Relaxed surfaces of TaSb3O8 (Pc)

Miller indices refer to the conventional cell with roughly a = 4.9 Å, b = 5.5 Å, c = 12.8 Å, beta = 112.3°. A slab's termination, or an adsorbate's site, needn't be the most stable one. Unless it was free, the lattice is the bulk crystal's, which may come from another functional.

A (010) slab (32 O, 12 Sb and 4 Ta atoms), relaxed in r2SCAN+rVV10:
48
Lattice="4.8678 0 0 -0.0328 11.8098 0 0 0 25.1184" pbc="T T F"
O 4.49 0.86 6.736
Sb 2.947 4.215 7.469
O 0.938 10.022 7.463
O 3.737 6.019 7.555
O 1.256 4.898 8.037
Ta 0.015 11.588 8.028
Sb 2.116 8.894 8.572
O 3.311 10.924 8.934
Sb -0.004 5.898 9.141
O 0.593 7.746 9.163
O 1.099 0.689 9.277
O 3.897 4.078 9.276
O 3.35 1.632 10.124
O 3.377 6.522 10.324
O 1.498 9.912 10.339
Sb 2.424 11.79 10.525
O 0.9 5.36 10.776
Sb 4.574 2.924 10.889
Sb 0.074 8.952 11.494
O 3.842 11.035 11.65
Ta 2.389 6.001 11.837
O 3.155 4.022 11.942
O 1.406 0.576 12.016
O 1.594 7.725 12.181
O 4.045 1.82 12.937
O 3.824 6.481 13.102
O 0.705 9.927 13.176
Ta 4.839 0.096 13.282
O 1.424 5.13 13.469
Sb 2.524 3.047 13.624
Sb 2.124 8.829 14.229
O 3.317 11.265 14.343
Sb 0.006 5.885 14.593
O 0.96 0.617 14.795
O 3.948 4.007 14.779
O 0.899 7.537 14.994
O 3.517 6.594 15.842
O 1.446 9.983 15.842
O 3.044 1.841 15.955
Sb 2.413 11.803 15.977
O 0.894 5.019 16.184
Sb 4.566 2.989 16.546
Ta 2.466 5.683 17.09
O 3.673 10.803 17.081
O 1.319 0.114 17.563
Sb 0.496 10.12 17.649
O 3.388 4.117 17.655
O 2.04 6.764 18.382

A (11-1) slab (48 O, 18 Sb and 6 Ta atoms), relaxed in r2SCAN+rVV10 with the first 26 atoms held:
72
Lattice="7.332 0 0 -0.0218 11.8098 0 0 0 25.7264" pbc="T T F"
Sb 6.975 2.981 10.996
Sb 6.483 8.881 11.09
Sb 3.07 2.977 11.305
O 2.096 6.594 11.497
O 5.171 5.33 11.583
O 4.893 10.043 11.621
O 1.389 1.92 11.746
O 6.422 0.69 12.073
Sb 0.922 0.044 12.428
Ta 4.602 0.007 12.417
O 2.722 11.237 12.672
O 6.247 7.827 12.814
O 0.174 10.024 12.802
O 3.984 1.9 12.939
O 2.729 4.141 12.945
O 0.159 5.373 13.083
Ta 1.972 5.914 13.347
Sb 5.628 5.951 13.361
O 3.826 6.629 13.67
O 1.523 7.808 14.018
O 5.347 4.122 14.13
O 5.057 11.28 14.187
O 0.828 0.726 14.253
Sb 7.196 8.893 14.456
Sb 3.743 2.988 14.636
Sb 3.251 8.889 14.73
Sb 6.644 4.406 7.509
Sb 2.3 9.116 7.61
O 4.716 1.724 7.661
O 5.543 6.017 7.815
O 0.712 10.114 7.897
O 0.979 5.347 7.967
O 2.225 0.513 8.299
Sb 4.159 0.346 8.726
O 5.899 11.274 8.841
Ta 0.463 0.016 8.936
O 3.449 10.068 9.007
O 2.056 7.889 9.176
O 0.002 1.787 9.435
O 6.058 4.141 9.413
O 3.348 5.506 9.426
Ta 5.157 5.942 9.716
Sb 1.469 5.956 9.741
O 7.029 6.681 10.124
O 4.736 7.839 10.297
O 1.263 4.132 10.535
O 4.008 0.733 10.614
O 0.967 11.15 10.573
Sb 3.11 8.935 10.769
Sb 7.157 3.01 14.998
O 6.224 6.667 15.129
O 1.984 5.254 15.211
O 1.653 10.079 15.188
O 5.495 1.954 15.478
O 3.196 0.751 15.65
Sb 5.018 0.071 16.04
Ta 1.384 0.004 16.066
O 6.841 11.374 16.328
O 2.864 7.797 16.414
O 4.208 10.04 16.351
O 0.864 1.96 16.61
O 6.818 4.156 16.717
Sb 2.468 5.963 16.908
Ta 6.142 6.399 16.995
O 4.377 5.597 17.196
O 0.705 6.416 17.608
O 5.775 7.975 17.634
O 1.993 11.162 17.745
O 2.263 4.234 17.832
O 4.73 0.138 17.985
Sb 0.61 3.263 18.095
Sb 3.686 10.278 18.261

A (010) slab (48 O, 18 Sb and 6 Ta atoms), relaxed in r2SCAN+rVV10 with the first 34 atoms held:
72
Lattice="4.8678 0 0 -0.0328 11.8098 0 0 0 30.6013" pbc="T T F"
O 3.847 11.096 11.627
Ta 2.418 5.906 11.889
O 1.424 0.582 12.009
O 3.22 4.014 12.001
O 1.612 7.679 12.185
O 4.062 1.774 12.933
O 3.841 6.486 13.109
O 0.77 9.919 13.117
Ta 0 0.001 13.23
O 1.429 5.192 13.491
Sb 2.608 2.935 13.768
Sb 2.201 8.834 14.066
O 3.37 11.128 14.364
Sb 0.001 5.869 14.632
O 4.052 3.992 14.734
O 1.006 0.542 14.761
O 0.76 7.7 14.93
O 3.21 1.795 15.672
O 3.423 6.447 15.84
O 1.601 9.897 15.867
Sb 2.419 11.774 15.969
O 0.953 5.223 16.238
Sb 4.652 2.93 16.536
Sb 0.158 8.839 16.834
O 3.847 11.096 17.11
Ta 2.418 5.906 17.372
O 1.424 0.582 17.492
O 3.22 4.014 17.484
O 1.612 7.679 17.668
O 4.062 1.774 18.416
O 3.841 6.486 18.592
O 0.77 9.919 18.6
Ta 0 0.001 18.713
O 1.429 5.192 18.974
O 4.521 0.805 6.683
Sb 2.952 4.275 7.486
O 0.939 9.972 7.47
O 3.742 6.081 7.605
O 1.255 4.968 8.027
Ta 0.025 11.558 7.999
Sb 2.159 8.897 8.584
O 3.306 10.926 8.904
Sb -0.003 5.9 9.19
O 1.089 0.669 9.255
O 3.899 4.095 9.289
O 0.639 7.76 9.297
O 3.331 1.659 10.102
O 1.546 9.899 10.339
O 3.411 6.545 10.378
Sb 2.461 0.002 10.504
O 0.942 5.324 10.778
Sb 4.574 2.907 10.931
Sb 0.133 8.825 11.405
Sb 2.583 2.92 19.197
Sb 2.124 8.812 19.671
O 3.359 11.229 19.823
Sb 0.011 5.907 20.097
O 0.993 0.64 20.223
O 3.996 3.994 20.263
O 0.881 7.564 20.499
O 3.089 1.855 21.304
O 3.507 6.574 21.346
O 1.448 10 21.313
Sb 2.414 11.805 21.412
O 0.889 5.021 21.697
Sb 4.609 2.992 22.017
Ta 2.476 5.653 22.603
O 3.673 10.873 22.575
O 1.325 0.177 22.997
O 3.389 4.067 23.131
Sb 0.502 10.18 23.115
O 2.071 6.709 23.918

A (11-1) slab (80 O, 30 Sb and 10 Ta atoms), relaxed in r2SCAN+rVV10 with the first 48 atoms held:
120
Lattice="7.332 0 0 -0.0218 11.8098 0 0 0 33.0068" pbc="T T F"
O 3.984 1.9 12.939
O 2.729 4.141 12.945
O 0.159 5.373 13.083
Ta 1.972 5.914 13.347
Sb 5.628 5.951 13.361
O 3.826 6.629 13.67
O 1.523 7.808 14.018
O 5.347 4.122 14.13
O 5.057 11.28 14.187
O 0.828 0.726 14.253
Sb 7.196 8.893 14.456
Sb 3.743 2.988 14.636
Sb 3.251 8.889 14.73
Sb 7.17 2.984 14.946
O 6.197 6.601 15.137
O 1.94 5.338 15.223
O 1.661 10.05 15.261
O 5.489 1.928 15.386
O 3.19 0.698 15.713
Ta 1.37 0.015 16.057
Sb 5.023 0.052 16.069
O 6.822 11.245 16.313
O 4.275 10.032 16.442
O 3.015 7.835 16.454
O 0.753 1.908 16.579
O 6.829 4.148 16.585
O 4.259 5.38 16.723
Ta 6.072 5.922 16.987
Sb 2.396 5.959 17.001
O 0.595 6.637 17.31
O 5.623 7.815 17.658
O 2.115 4.13 17.77
O 1.825 11.287 17.827
O 4.928 0.733 17.893
Sb 3.964 8.901 18.096
Sb 0.512 2.996 18.276
Sb 0.019 8.896 18.371
Sb 3.938 2.992 18.586
O 2.965 6.609 18.777
O 6.04 5.345 18.863
O 5.761 10.058 18.901
O 2.257 1.935 19.026
O 7.291 0.705 19.353
Ta 5.47 0.022 19.697
Sb 1.791 0.059 19.709
O 3.59 11.252 19.953
O 7.115 7.842 20.094
O 1.043 10.039 20.082
Sb 6.642 4.556 7.444
Sb 2.354 9.091 7.63
O 4.702 1.849 7.776
O 5.521 6.125 7.838
O 0.733 10.06 7.896
O 0.974 5.449 7.976
O 2.273 0.435 8.212
Sb 4.187 0.374 8.724
O 5.934 11.311 8.781
Ta 0.498 11.775 8.901
O 3.492 10.066 9.02
O 2.064 7.894 9.191
O 0.119 1.795 9.287
O 6.075 4.185 9.339
O 3.332 5.498 9.446
Ta 5.125 5.952 9.741
Sb 1.468 6.004 9.77
O 7.014 6.701 10.176
O 4.747 7.844 10.305
O 1.244 4.146 10.521
O 4.009 0.729 10.612
O 1 11.164 10.564
Sb 6.957 2.939 10.806
Sb 3.162 9.02 10.81
Sb 6.525 8.817 11.047
Sb 3.027 2.99 11.292
O 2.085 6.646 11.524
O 5.134 5.318 11.591
O 4.885 10.054 11.567
O 1.41 1.885 11.767
O 6.434 0.598 12.042
Ta 4.616 0.028 12.421
Sb 0.942 0.039 12.452
O 2.733 11.211 12.667
O 6.227 7.832 12.803
O 0.201 10.02 12.822
O 4.865 1.924 20.235
O 3.564 4.161 20.205
O 1.023 5.369 20.427
Ta 2.859 5.96 20.614
Sb 6.506 5.988 20.62
O 4.704 6.591 20.981
O 2.361 7.794 21.332
O 1.702 0.733 21.525
O 6.181 4.194 21.503
O 5.956 11.281 21.464
Sb 0.765 8.98 21.763
Sb 4.518 2.929 21.956
Sb 0.572 3.156 22.214
O 7.067 6.681 22.425
Sb 4.081 8.826 22.351
O 2.835 5.287 22.514
O 2.498 10.086 22.57
O 6.313 1.99 22.729
O 4.049 0.789 22.873
Ta 2.193 0.103 23.349
Sb 5.872 0.112 23.297
O 0.346 11.382 23.614
O 5.012 10.136 23.807
O 1.688 1.98 23.892
O 0.278 4.162 23.959
O 3.518 7.8 23.951
Sb 3.244 5.903 24.264
Ta 6.943 6.416 24.279
O 5.172 5.64 24.532
O 6.638 8.025 24.863
O 1.465 6.271 25.004
O 3.089 4.149 25.117
O 2.829 11.373 25.076
O 5.599 0.379 25.232
Sb 1.376 3.267 25.36
Sb 4.518 10.596 25.691
